Relaxed point defects in Bi4ITa3O16 (P1)

Each is one defect in a periodic cell, named by the atoms that it adds and removes. Nearby atoms may have rearranged, and its site needn't be the most stable one. Unless it was free, the lattice is the bulk crystal's, which may come from another functional.

One O vacancy (Bi16I4O63Ta12, charge +2), loosely relaxed in r2SCAN+rVV10:
95
Lattice="-11.3306 0.1184 0.1006 5.5769 -0.113 9.8844 -0.1218 11.8237 -0.063" pbc="T T T"
O -0.893 9.635 -0.035
O -5.401 7.214 0.325
O -10.849 2.132 0.438
O -10.959 7.278 0.371
O -5.331 2.1 0.456
O -3.509 5.093 0.611
Bi -1.533 5.882 1.099
Bi -7.132 6.197 1.06
Ta -10.65 9.035 1.21
Ta -4.954 8.982 1.21
Bi -1.261 0.01 1.335
I -3.811 2.875 1.347
Bi -6.906 0.088 1.392
I -9.426 3.01 1.353
O 0.468 10.713 1.934
O -3.346 1.15 1.998
O -8.954 1.325 2.03
O -5.245 10.724 2.048
O -1.917 3.595 2.333
O -7.626 3.623 2.36
O -6.593 8.288 2.379
O -3.732 8.261 2.442
O -0.863 8.312 2.376
O -9.392 8.321 2.458
O 0.944 3.391 2.808
O -2.455 10.71 2.816
O -8.109 10.783 2.847
O -4.731 3.456 2.879
O -0.402 1.092 2.986
O -6.091 1.146 3.07
Bi 1.531 -0.024 3.612
Ta -7.889 8.95 3.646
Ta -2.123 8.904 3.633
Bi -4.116 0.039 3.711
Ta -0.943 2.833 3.754
Ta -6.635 2.895 3.818
Bi 1.237 5.9 3.81
Bi -4.363 5.968 3.911
O -2.442 7.126 4.452
O -8.145 7.172 4.46
O -2.369 2.001 4.609
O -0.628 4.625 4.579
O -6.31 4.686 4.603
O -8.071 2.124 4.716
O 1.885 9.55 4.76
O -3.753 9.607 4.854
O -0.934 9.642 4.935
O -6.642 9.634 4.989
O 0.257 7.172 5.201
O -5.411 7.221 5.275
O 0.308 2.02 5.389
O -5.383 2.106 5.416
O 2.055 4.991 5.513
O -3.591 5.122 5.681
Ta -5.07 8.975 6.031
Bi -7.316 5.926 6.061
Bi -1.566 5.902 6.071
Ta 0.655 8.861 6.071
Bi -1.293 -0.001 6.312
I 1.81 2.78 6.288
I -3.851 2.863 6.316
Bi -6.996 0.066 6.388
O -3.394 1.136 6.999
O 2.274 1.074 6.98
O 0.382 10.646 6.951
O -5.323 10.697 6.995
O -1.922 3.527 7.287
O 3.739 3.545 7.286
O 1.964 8.182 7.279
O -0.913 8.253 7.347
O -3.797 8.204 7.363
O -6.458 8.19 7.523
O -2.511 10.638 7.743
O 3.174 10.599 7.749
O 0.891 3.377 7.825
O -4.738 3.471 7.821
O -0.525 1.042 8.048
O -6.128 1.122 8.042
Bi -4.665 6.452 8.414
Ta 3.48 8.782 8.54
Ta -2.194 8.919 8.57
Bi 1.334 11.681 8.567
Bi -4.378 11.804 8.592
Ta 4.708 2.796 8.714
Ta -0.991 2.832 8.757
Bi 1.265 5.85 8.775
O -2.628 6.969 9.296
O 3.176 7.015 9.353
O 3.302 1.999 9.628
O 5.07 4.51 9.585
O -0.664 4.621 9.572
O -2.481 2.184 9.719
O 1.848 9.442 9.758
O -3.802 9.506 9.789
O -0.988 9.556 9.887

One O vacancy (Bi16I4O63Ta12, charge +1, atomic moments summing to 0.7 μB), loosely relaxed in r2SCAN+rVV10:
95
Lattice="-11.3306 0.1184 0.1006 5.5769 -0.113 9.8844 -0.1218 11.8237 -0.063" pbc="T T T"
O -5.332 7.214 0.342
O -10.87 2.122 0.434
O -5.332 2.079 0.447
O -10.934 7.21 0.411
O -3.479 5.07 0.569
Bi -1.545 5.909 1.094
Bi -7.07 6.188 1.114
Ta -10.646 8.98 1.196
Ta -4.966 8.987 1.177
I -9.446 2.993 1.343
Bi -1.409 11.801 1.277
Bi -6.929 0.097 1.389
I -3.811 2.862 1.351
O 0.425 10.682 1.937
O -3.363 1.157 2.039
O -8.979 1.319 2.048
O -5.277 10.731 2.046
O -1.942 3.599 2.342
O -6.618 8.294 2.347
O -0.919 8.32 2.326
O -7.629 3.66 2.354
O -9.413 8.339 2.491
O -3.764 8.287 2.46
O 0.916 3.421 2.773
O -4.749 3.48 2.85
O -2.487 10.722 2.82
O -8.143 10.791 2.835
O -0.431 1.097 2.97
O -6.121 1.163 3.067
Bi 1.368 11.759 3.535
Ta -2.154 8.912 3.627
Ta -7.838 8.985 3.674
Bi -4.302 11.808 3.66
Ta -0.942 2.843 3.756
Ta -6.645 2.923 3.809
Bi 1.299 5.924 3.857
Bi -4.363 5.978 3.867
O -2.442 7.128 4.426
O -8.108 7.209 4.489
O -2.365 2.041 4.649
O -0.611 4.63 4.582
O -6.294 4.705 4.603
O -8.068 2.179 4.735
O 1.927 9.565 4.804
O -3.734 9.623 4.873
O -6.56 9.71 4.899
O -0.913 9.657 4.888
O -5.402 7.24 5.217
O 0.258 7.187 5.194
O 0.328 2.043 5.343
O -5.357 2.113 5.376
O 2.112 5.044 5.574
O -3.567 5.083 5.594
Bi -1.588 5.909 6.043
Bi -7.223 5.993 6.103
Ta -5.003 8.908 6.118
Ta 0.638 8.878 6.07
Bi -1.332 -0.018 6.317
I -3.85 2.844 6.297
I 1.819 2.803 6.274
Bi -7.128 11.817 6.299
O 0.359 10.67 6.933
O -3.409 1.137 6.998
O 2.259 1.09 6.958
O -5.316 10.695 6.983
O 3.716 3.541 7.318
O -1.948 3.593 7.332
O 1.873 8.192 7.338
O -6.632 8.347 7.311
O -0.947 8.29 7.306
O -3.772 8.204 7.379
O 3.139 10.63 7.749
O -4.783 3.437 7.806
O 0.877 3.385 7.818
O -2.529 10.68 7.773
O -6.151 1.112 8.002
O -0.531 1.075 8.004
Ta 3.463 8.794 8.515
Bi 1.305 11.722 8.547
Ta -2.208 8.891 8.58
Bi -4.369 11.754 8.596
Ta 4.681 2.721 8.7
Ta -0.994 2.846 8.762
Bi -4.433 5.831 8.824
Bi 1.26 5.858 8.763
O 3.218 7.001 9.307
O -2.49 7.089 9.41
O 3.275 1.934 9.621
O 5.095 4.47 9.603
O -0.632 4.615 9.59
O -2.47 2.146 9.718
O -3.804 9.545 9.805
O 1.877 9.481 9.787
O 4.716 9.493 9.79
O -0.955 9.592 9.855

One Ta vacancy (Bi16I4O64Ta11, charge -5), loosely relaxed in r2SCAN+rVV10:
95
Lattice="-11.3306 0.1184 0.1006 5.5769 -0.113 9.8844 -0.1218 11.8237 -0.063" pbc="T T T"
O -7.964 2.496 0.068
O -11.182 1.914 0.319
O -11.038 7.32 0.255
O -5.447 7.294 0.325
O -9.28 5.179 0.532
O -5.41 2.127 0.721
O -3.58 5.227 0.792
Bi -1.544 5.93 1.039
Bi -1.25 0.013 1.24
Bi -7.387 6.125 1.181
Ta -10.673 9.008 1.182
Ta -4.958 8.971 1.161
I -3.793 2.908 1.423
I -9.238 3.126 1.495
Bi -6.816 0.227 1.607
O 0.482 10.736 1.832
O -5.092 10.773 1.944
O -3.297 1.19 2.035
O -8.863 1.377 2.209
O -1.839 3.536 2.308
O -9.346 8.299 2.337
O -3.65 8.265 2.319
O -0.832 8.308 2.318
O -7.903 4.004 2.353
O -6.517 8.468 2.447
O -8.213 10.742 2.833
O -2.349 10.689 2.766
O -0.429 1.098 2.907
O -4.548 3.453 2.968
O 0.928 3.467 3.011
O -6.141 0.769 3.48
Bi 1.467 0.024 3.616
Ta -2.162 8.918 3.592
Ta -7.87 8.993 3.662
Bi -4.122 0.072 3.756
Ta -0.879 2.813 3.815
Bi -4.51 5.748 3.814
Bi 1.239 5.775 3.816
O -2.337 7.14 4.39
O -8.18 7.189 4.445
O -6.285 4.836 4.5
O -2.377 2.067 4.707
O -0.659 4.623 4.659
O -3.763 9.568 4.733
O -8.372 2.112 4.849
O 1.857 9.524 4.755
O -0.911 9.62 4.889
O -6.654 9.704 4.956
O -5.411 7.286 5.144
O 0.238 1.84 5.284
O 0.325 7.103 5.272
O 2.203 4.841 5.416
O -5.148 1.78 5.546
O -3.615 5.135 5.627
Bi -7.212 5.925 5.959
Ta -5.017 8.906 6.041
Bi -6.907 0.168 6.095
Bi -1.655 5.968 6.057
Ta 0.618 8.853 6.053
I 2.062 2.684 6.171
Bi -1.197 0.122 6.359
I -3.851 2.784 6.365
O -5.212 10.773 6.796
O 2.275 0.949 6.903
O 3.715 3.246 7.045
O 0.389 10.658 6.96
O -3.188 1.263 7.272
O -3.742 8.238 7.26
O 1.927 8.206 7.277
O -0.933 8.294 7.311
O -1.843 3.647 7.395
O -6.528 8.358 7.364
O 3.207 10.604 7.688
O -4.836 3.435 7.837
O -2.518 10.69 7.754
O -6.154 1.041 7.894
O -0.482 1.11 8.12
O 0.91 3.506 8.331
Ta 3.461 8.811 8.467
Ta -2.203 8.934 8.576
Bi -4.417 11.693 8.553
Bi 1.459 11.679 8.575
Bi -4.496 5.981 8.703
Ta 4.695 2.566 8.783
Ta -0.851 2.935 8.814
Bi 1.136 5.799 8.885
O 3.185 7.025 9.321
O -2.58 7.095 9.279
O 3.12 1.824 9.421
O 4.83 4.483 9.4
O -3.862 9.53 9.7
O 1.855 9.481 9.693
O -0.738 4.733 9.761
O 4.688 9.556 9.778
O -0.995 9.599 9.861

One Bi vacancy (Bi15I4O64Ta12, charge -3), loosely relaxed in r2SCAN+rVV10:
95
Lattice="-11.3306 0.1184 0.1006 5.5769 -0.113 9.8844 -0.1218 11.8237 -0.063" pbc="T T T"
O -5.35 7.276 0.228
O -11.047 7.327 0.333
O -10.995 2.038 0.546
O -5.33 2.127 0.467
O -3.515 5.173 0.659
O -9.158 5.238 0.76
Bi -1.521 5.983 1.095
Bi -7.196 6.013 1.154
Ta -5.012 8.951 1.16
Ta -10.618 9.096 1.224
Bi -1.156 0.034 1.369
Bi -7.041 0.124 1.417
I -3.788 2.895 1.358
I -9.499 2.83 1.48
O 0.431 10.695 1.81
O -5.227 10.777 1.947
O -3.381 1.213 2.059
O -8.985 1.236 2.177
O -0.873 8.347 2.348
O -1.99 3.643 2.407
O -7.597 3.677 2.449
O -9.381 8.284 2.441
O -6.504 8.328 2.374
O -3.688 8.304 2.355
O -8.037 10.652 2.74
O -2.46 10.737 2.837
O 0.895 3.367 2.893
O -4.733 3.497 2.868
O -0.63 1.159 3.04
O -6.138 1.142 3.091
Ta -2.141 8.944 3.609
Ta -7.853 9.03 3.619
Bi -4.319 11.774 3.614
Ta -0.976 2.83 3.801
Ta -6.593 2.919 3.844
Bi 1.311 5.896 3.773
Bi -4.363 5.971 3.83
O -8.037 7.087 4.351
O -2.443 7.148 4.39
O -0.595 4.679 4.562
O -6.202 4.683 4.674
O -2.463 2.164 4.782
O -3.768 9.597 4.819
O -7.928 2.234 4.903
O 2.024 9.391 4.869
O -0.941 9.62 4.945
O -6.551 9.722 4.885
O 0.268 7.183 5.138
O -5.377 7.225 5.226
O -5.264 2.033 5.381
O 0.208 2.088 5.463
O 2.097 5.044 5.537
O -3.494 5.077 5.499
Bi -1.567 5.929 6.009
Ta 0.668 8.855 6.038
Bi -7.26 6.01 6.052
Ta -5.043 8.926 6.093
Bi -1.347 11.8 6.213
Bi -7.052 0.056 6.301
I -3.815 2.832 6.337
I 1.784 2.78 6.283
O -5.32 10.725 6.944
O -3.35 1.135 6.996
O 2.239 1.078 6.96
O 0.386 10.631 6.961
O 3.698 3.53 7.312
O -1.887 3.556 7.303
O -0.952 8.249 7.29
O -6.674 8.353 7.26
O 1.829 8.098 7.352
O -3.795 8.257 7.358
O 3.115 10.618 7.68
O -2.511 10.682 7.712
O -4.767 3.368 7.942
O 0.926 3.355 7.855
O -0.488 1.03 8.024
O -6.193 1.108 7.991
Ta 3.43 8.811 8.505
Ta -2.193 8.881 8.555
Bi -4.342 11.73 8.56
Bi 1.328 11.669 8.6
Ta 4.687 2.746 8.693
Ta -0.988 2.802 8.777
Bi 1.258 5.879 8.777
Bi -4.413 5.936 8.919
O 3.204 7.003 9.293
O -2.472 7.111 9.388
O 3.257 1.979 9.621
O -2.46 2.081 9.643
O 5.035 4.496 9.6
O -0.66 4.596 9.575
O 1.847 9.507 9.708
O 4.697 9.471 9.722
O -3.791 9.578 9.75
O -0.965 9.629 9.819

One I vacancy (Bi16I3O64Ta12, charge -5), loosely relaxed in r2SCAN+rVV10:
95
Lattice="-11.3306 0.1184 0.1006 5.5769 -0.113 9.8844 -0.1218 11.8237 -0.063" pbc="T T T"
O -0.923 9.577 -0.027
O -6.613 9.646 0.086
O -5.382 7.247 0.348
O -11.165 1.875 0.403
O -5.414 2.09 0.444
O -11.035 7.247 0.439
O -9.232 4.918 0.571
O -3.575 5.182 0.787
Bi -1.222 0.078 1.233
Bi -7.417 5.785 1.164
Bi -1.561 5.969 1.168
Ta -10.649 8.991 1.201
Ta -5.038 8.962 1.173
Bi -6.995 0.276 1.328
I -3.67 2.933 1.372
O -8.862 1.164 1.853
O 0.422 10.7 1.907
O -3.336 1.189 2.029
O -5.19 10.734 2.035
O -1.978 3.501 2.264
O -7.36 3.782 2.299
O -9.362 8.339 2.441
O -3.689 8.273 2.385
O -0.869 8.326 2.425
O -6.477 8.34 2.527
O -0.511 1.115 2.924
O -4.638 3.524 2.856
O -8.046 10.728 2.881
O -2.436 10.745 2.869
O -6.116 1.184 3.08
O 0.919 3.53 3.243
Bi 1.635 0.143 3.38
Ta -2.189 8.953 3.613
Bi -4.3 11.796 3.616
Ta -6.577 3.001 3.741
Ta -7.849 8.96 3.668
Ta -0.702 2.856 3.81
Bi -4.441 6.048 3.809
Bi 1.174 5.728 3.883
O -8.122 7.141 4.503
O -2.547 7.171 4.461
O -6.286 4.773 4.632
O -0.808 4.789 4.564
O -2.608 2.357 4.69
O -7.986 2.307 4.767
O 1.9 9.456 4.819
O -3.833 9.629 4.804
O -0.969 9.558 4.98
O -6.65 9.662 5.022
O -5.196 2.243 5.249
O -0.043 1.929 5.325
O 0.222 7.113 5.313
O -5.396 7.233 5.3
O -3.591 4.991 5.445
O 2.089 4.995 5.664
I -3.678 2.854 6.143
Bi -1.694 5.969 6.09
Bi -7.218 6.066 6.108
Ta 0.642 8.843 6.091
Ta -5.034 8.984 6.162
Bi -1.317 11.773 6.214
Bi -7.106 11.805 6.266
I 2.021 2.898 6.393
O -3.352 1.057 6.779
O 2.331 1.059 6.892
O 0.453 10.645 6.95
O -5.282 10.728 6.992
O 3.603 3.444 7.189
O -1.709 3.634 7.236
O 1.91 8.135 7.345
O -3.716 8.305 7.311
O -6.607 8.332 7.407
O -0.906 8.302 7.408
O -6.084 1.188 7.812
O 3.21 10.633 7.758
O -0.343 1.078 7.9
O 1.056 3.384 7.944
O -2.43 10.731 7.87
O -4.964 3.56 7.994
Bi 1.524 0.016 8.64
Ta -2.237 8.833 8.642
Ta 3.413 8.8 8.571
Bi -4.047 0.178 8.677
Ta -0.958 2.763 8.753
Ta 4.863 2.605 8.875
Bi -4.574 5.698 8.857
Bi 1.172 5.859 8.894
O -2.467 1.873 9.309
O -2.551 7.055 9.348
O 3.172 7.021 9.4
O 3.158 1.834 9.461
O 4.794 4.542 9.563
O -0.667 4.586 9.593
O 1.828 9.488 9.746
O -3.85 9.549 9.794

One interstitial O atom (Bi16I4O65Ta12, charge -2), loosely relaxed in r2SCAN+rVV10:
97
Lattice="-11.3306 0.1184 0.1006 5.5769 -0.113 9.8844 -0.1218 11.8237 -0.063" pbc="T T T"
O -5.455 1.98 0.328
O -5.303 7.226 0.269
O -10.968 7.308 0.35
O -10.946 2.193 0.465
O -9.125 5.108 0.569
O -3.416 5.076 0.637
Bi -7.182 5.919 1.108
Bi -1.458 5.978 1.082
Ta -4.952 8.923 1.155
Ta -10.606 8.995 1.242
Bi -7.004 11.876 1.298
Bi -1.27 0.007 1.374
I -9.495 2.921 1.393
I -3.637 2.884 1.418
O -3.354 1.091 1.946
O -5.234 10.724 2.011
O 0.401 10.652 1.989
O -9.038 1.214 2.067
O -1.893 3.26 2.109
O -0.913 8.269 2.335
O -7.38 3.721 2.358
O -3.718 8.262 2.437
O -6.558 8.379 2.36
O -9.389 8.28 2.522
O 0.845 3.433 2.759
O -2.461 10.709 2.815
O -8.129 10.758 2.838
O -6.085 1.14 3.038
O -0.432 1.087 3.002
O -4.52 3.367 3.019
Ta -2.15 8.876 3.642
Bi -4.277 11.783 3.636
Bi 1.355 11.758 3.589
Ta -7.774 8.999 3.667
Ta -6.553 2.888 3.835
Ta -0.948 2.899 3.893
Bi -4.153 5.839 4.045
Bi 1.54 5.921 3.997
O -1.96 4.659 4.162
O -7.962 7.198 4.528
O -8.086 2.181 4.59
O -2.445 7.235 4.603
O -2.309 1.935 4.701
O -6.183 4.655 4.688
O 1.97 9.49 4.825
O -0.852 9.648 4.838
O -3.703 9.701 4.87
O -6.524 9.79 4.886
O 0.139 4.109 5.15
O 0.298 7.142 5.17
O -5.337 7.331 5.169
O 0.332 1.726 5.261
O -5.414 2.022 5.469
O 2.303 5.208 5.825
Bi -1.528 5.664 6.019
I 1.619 2.873 6.133
O -3.734 5.322 6.076
Ta 0.657 8.847 6.063
Ta -5.014 8.966 6.094
Bi -7.014 5.955 6.206
Bi -1.477 11.742 6.163
Bi -6.961 0.16 6.336
I -3.804 2.89 6.338
O 2.273 1.172 6.91
O 0.386 10.669 6.867
O -3.398 1.159 6.974
O -5.297 10.784 6.951
O 3.818 3.545 7.2
O -2.037 3.478 7.256
O -0.951 8.307 7.276
O -6.629 8.4 7.305
O 1.865 8.186 7.371
O -3.818 8.317 7.422
O 0.806 3.371 7.726
O 3.158 10.662 7.728
O -2.513 10.703 7.803
O -0.532 1.057 7.853
O -4.718 3.412 7.872
O -6.177 1.128 8.085
Bi 1.439 -0.012 8.523
Ta 3.467 8.88 8.528
Ta -2.188 8.878 8.573
Bi -4.336 11.786 8.591
Ta 4.658 2.806 8.652
Ta -0.99 2.7 8.832
Bi 1.326 5.865 8.787
Bi -4.38 5.969 8.773
O 3.239 7.033 9.327
O -2.453 7.077 9.34
O -0.66 4.556 9.504
O 5.044 4.555 9.5
O -2.551 2.004 9.567
O 3.184 2.081 9.562
O 1.906 9.498 9.789
O 4.744 9.52 9.794
O -0.931 9.594 9.84
O -3.752 9.561 9.881

One interstitial Ta atom (Bi16I4O64Ta13, charge +5), loosely relaxed in r2SCAN+rVV10:
97
Lattice="-11.3306 0.1184 0.1006 5.5769 -0.113 9.8844 -0.1218 11.8237 -0.063" pbc="T T T"
O -9.308 9.367 0.044
O -5.39 1.835 0.299
O -10.852 2.143 0.434
O -5.47 7.066 0.43
O -10.695 7.235 0.499
O -3.486 5.089 0.736
Ta -8.22 7.848 1.008
Bi -1.51 5.966 1.118
Ta 0.348 9.015 1.067
Ta -4.981 8.802 1.172
Bi -7.18 11.855 1.213
Bi -1.374 0.122 1.325
I -9.411 3.018 1.321
I -3.689 2.885 1.396
O -8.346 6.05 1.597
Bi -6.377 5.218 1.841
O -5.397 10.602 1.862
O 0.406 10.75 1.883
O -9.011 1.323 2.007
O -3.334 1.159 2.083
O -7.55 3.439 2.329
O -2.077 3.517 2.316
O -6.826 8.291 2.329
O -0.99 8.279 2.284
O -3.835 8.146 2.513
O -9.427 8.425 2.457
O 0.914 3.437 2.73
O -2.561 10.646 2.707
O -8.22 10.807 2.834
O -6.173 1.044 2.881
O -4.761 3.389 2.864
O -0.54 1.122 3.015
Bi -4.501 11.718 3.537
Bi 1.477 0.068 3.594
Bi 1.324 5.927 3.637
Ta -2.221 8.97 3.65
Ta -0.922 2.902 3.78
Ta -7.943 9.103 3.83
Ta -6.571 2.643 4.003
Bi -4.135 5.979 4.116
O -0.663 4.718 4.408
O -8.168 7.285 4.5
O -6.332 4.531 4.624
O -2.355 7.173 4.573
O -8.171 1.964 4.685
O -0.861 9.696 4.751
O -6.473 9.853 4.759
O -2.305 2.318 4.863
O -3.702 9.59 4.895
O 1.967 9.675 4.872
O 0.326 7.236 5.066
O -5.414 7.259 5.196
O -5.501 1.715 5.268
O 0.361 2.099 5.278
O 2.06 4.95 5.367
O -3.462 5.229 6.024
Bi -7.337 5.878 6.011
Ta 0.597 8.889 5.991
Ta -5.155 9.014 6.029
Bi -1.307 5.944 6.099
Bi -1.395 0.043 6.196
I 1.804 2.81 6.281
Bi -7.016 0.152 6.37
I -3.628 3.059 6.503
O 0.243 10.616 6.913
O -5.332 10.766 6.95
O 2.224 1.13 7.052
O -3.345 1.237 7.054
O -1.04 8.225 7.082
O -6.709 8.37 7.218
O -2.012 3.515 7.311
O 1.79 8.128 7.289
O 3.766 3.638 7.357
O -3.978 8.249 7.375
O 0.766 3.447 7.701
O -2.536 10.703 7.712
O -0.521 1.046 7.834
O 3.078 10.608 7.776
O -6.134 1.239 8.008
O -4.618 3.596 8.033
Ta -2.334 8.899 8.236
Ta 3.309 8.764 8.385
Bi -4.665 6.215 8.479
Bi 1.22 11.669 8.521
Bi -4.313 0.126 8.623
Ta 4.75 2.876 8.75
Ta -0.909 2.639 8.886
Bi 1.212 5.803 8.882
O -2.646 6.949 9.045
O 3.267 6.972 9.3
O 5.153 4.574 9.645
O -2.517 2.047 9.663
O -0.554 4.389 9.697
O 1.771 9.303 9.743
O 4.671 9.476 9.676
O 3.377 2.085 9.768
O -1.275 9.061 9.874

One interstitial Ta atom (Bi16I4O64Ta13, charge +4, atomic moments summing to 0.7 μB), loosely relaxed in r2SCAN+rVV10:
97
Lattice="-11.3306 0.1184 0.1006 5.5769 -0.113 9.8844 -0.1218 11.8237 -0.063" pbc="T T T"
O -6.773 9.332 0.011
O -9.275 9.352 0.076
O -5.447 1.864 0.308
O -10.874 2.125 0.427
O -5.499 7.136 0.434
O -10.89 7.194 0.473
O -3.553 5.089 0.693
Ta -8.082 7.933 1.023
Bi -1.556 5.981 1.092
Ta 0.379 8.917 1.053
Ta -4.935 8.859 1.176
Bi -7.004 0.073 1.301
Bi -1.376 0.052 1.317
I -9.443 2.998 1.307
I -3.71 2.864 1.402
O -8.288 6.121 1.597
Bi -6.364 5.217 1.807
O -5.332 10.653 1.895
O 0.379 10.717 1.865
O -9.005 1.319 2.013
O -3.345 1.149 2.082
O -2.09 3.51 2.294
O -0.979 8.28 2.309
O -7.529 3.464 2.352
O -9.386 8.418 2.443
O -6.736 8.371 2.377
O -3.79 8.154 2.488
O 0.887 3.439 2.705
O -2.55 10.656 2.735
O -8.21 10.806 2.829
O -4.745 3.39 2.895
O -6.165 1.053 2.966
O -0.536 1.117 2.973
Bi 1.448 0.012 3.553
Bi -4.46 11.714 3.594
Bi 1.38 5.955 3.657
Ta -2.217 8.959 3.671
Ta -0.926 2.884 3.76
Ta -7.898 9.133 3.864
Ta -6.58 2.691 4.016
Bi -4.154 5.967 4.12
O -0.675 4.694 4.414
O -8.148 7.316 4.52
O -2.361 7.178 4.58
O -8.175 2.021 4.697
O -6.289 4.568 4.654
O -2.315 2.241 4.815
O -0.851 9.705 4.763
O -6.439 9.905 4.76
O -3.718 9.611 4.858
O 1.985 9.7 4.884
O 0.334 7.24 5.06
O -5.428 7.277 5.169
O -5.503 1.806 5.347
O 0.345 2.102 5.254
O 2.101 4.982 5.392
O -3.457 5.221 5.995
Ta 0.618 8.885 5.992
Bi -7.264 5.924 6.075
Bi -1.343 5.918 6.088
Ta -5.119 8.982 6.074
Bi -1.388 0.015 6.199
I 1.782 2.837 6.261
Bi -7.029 0.121 6.36
I -3.689 2.971 6.413
O 0.247 10.618 6.925
O -5.331 10.765 6.943
O 2.21 1.144 7.023
O -3.384 1.185 6.994
O -1.001 8.226 7.076
O -6.755 8.427 7.151
O -2.089 3.459 7.298
O 1.787 8.144 7.304
O -3.888 8.321 7.335
O 3.716 3.613 7.355
O 0.729 3.467 7.685
O -2.529 10.743 7.749
O -0.526 1.065 7.822
O 3.061 10.62 7.76
O -4.746 3.418 7.915
O -6.208 1.132 8.069
Ta -2.271 8.908 8.241
Ta 3.33 8.785 8.39
Bi 1.224 11.706 8.512
Bi -4.309 0.089 8.626
Ta 4.68 2.798 8.726
Bi -4.525 5.803 8.707
Ta -0.96 2.658 8.848
Bi 1.168 5.851 8.859
O -2.53 7.091 9.092
O 3.202 6.978 9.269
O -2.555 2.027 9.633
O -0.64 4.421 9.647
O 3.296 2.031 9.745
O 5.083 4.471 9.675
O 4.706 9.465 9.659
O 1.821 9.364 9.753

One interstitial Bi atom (Bi17I4O64Ta12, charge +5), loosely relaxed in r2SCAN+rVV10:
97
Lattice="-11.3306 0.1184 0.1006 5.5769 -0.113 9.8844 -0.1218 11.8237 -0.063" pbc="T T T"
O -0.936 9.603 0.009
O -6.622 9.712 0.1
O -5.463 7.296 0.191
O -5.289 2.325 0.398
O -11.063 2.614 0.435
O -11.075 7.219 0.413
O -9.256 5.03 0.492
O -3.769 5.185 0.718
Bi -7.242 6.118 1.023
Ta -4.999 8.966 1.072
Ta -10.624 8.935 1.209
Bi -0.057 4.488 1.284
Bi -1.36 11.776 1.33
I -8.91 2.806 1.38
I -3.66 2.945 1.361
Bi -2.186 6.641 1.387
Bi -6.952 11.75 1.366
O -8.923 1.053 1.939
O -3.382 1.154 1.953
O 0.43 10.612 2.004
O -5.205 10.626 2.127
O -7.346 3.411 2.243
O -3.621 8.083 2.204
O -1.829 3.444 2.397
O -9.33 8.248 2.431
O -0.897 8.31 2.426
O -6.479 8.236 2.465
O -4.639 3.49 2.842
O -2.486 10.62 2.758
O -8.07 10.695 2.872
O -6.02 1.072 3.147
O 0.936 3.315 3.13
O -0.589 0.98 3.164
Bi 1.422 11.576 3.607
Bi -4.219 11.803 3.633
Ta -7.8 8.864 3.654
Ta -2.171 8.939 3.74
Ta -6.408 2.825 3.933
Bi -4.514 5.848 3.879
Ta -0.734 2.761 3.963
Bi 1.301 5.904 4.018
O -2.539 7.052 4.412
O -6.388 4.715 4.551
O -8.124 7.179 4.611
O -0.626 4.659 4.693
O -3.842 9.51 4.723
O 1.84 9.553 4.708
O -7.917 2.164 4.753
O -2.533 2.336 4.869
O -6.64 9.604 5.018
O -0.97 9.663 4.957
O -5.082 2.298 5.337
O 0.178 7.203 5.272
O -5.344 7.099 5.37
O 0.111 1.906 5.512
O -3.571 4.705 5.553
O 2.057 5.09 5.801
Bi -1.577 6.018 6.036
Ta -5.046 8.871 6.104
Ta 0.671 8.926 6.122
I 1.95 2.825 6.227
Bi -7.235 5.954 6.21
Bi -7.078 11.758 6.217
Bi -1.267 0.044 6.31
I -3.587 2.931 6.31
O 2.3 1.093 6.859
O -5.249 10.687 6.933
O 0.422 10.713 6.924
O -3.337 1.2 6.991
O 3.604 3.41 7.057
O -2.017 3.486 7.245
O 1.98 8.227 7.243
O -3.708 8.282 7.328
O -6.531 8.288 7.437
O -0.881 8.335 7.386
O -4.696 3.539 7.651
O 3.209 10.672 7.722
O 0.939 3.389 7.78
O -2.489 10.721 7.821
O -6.056 1.133 7.857
O -0.535 1.061 8.07
Ta 3.49 8.878 8.505
Bi -4.322 11.727 8.547
Bi 1.53 -0.027 8.605
Ta 4.699 2.66 8.557
Ta -2.223 8.919 8.566
Ta -0.766 2.857 8.734
Bi 1.17 5.872 8.725
Bi -4.507 6.067 8.68
O 4.863 4.595 9.085
O 3.008 7.148 9.316
O 3.24 1.933 9.41
O -0.779 4.713 9.358
O -2.598 7.135 9.377
O -2.421 2.179 9.708
O 1.8 9.571 9.695
O -3.881 9.562 9.774
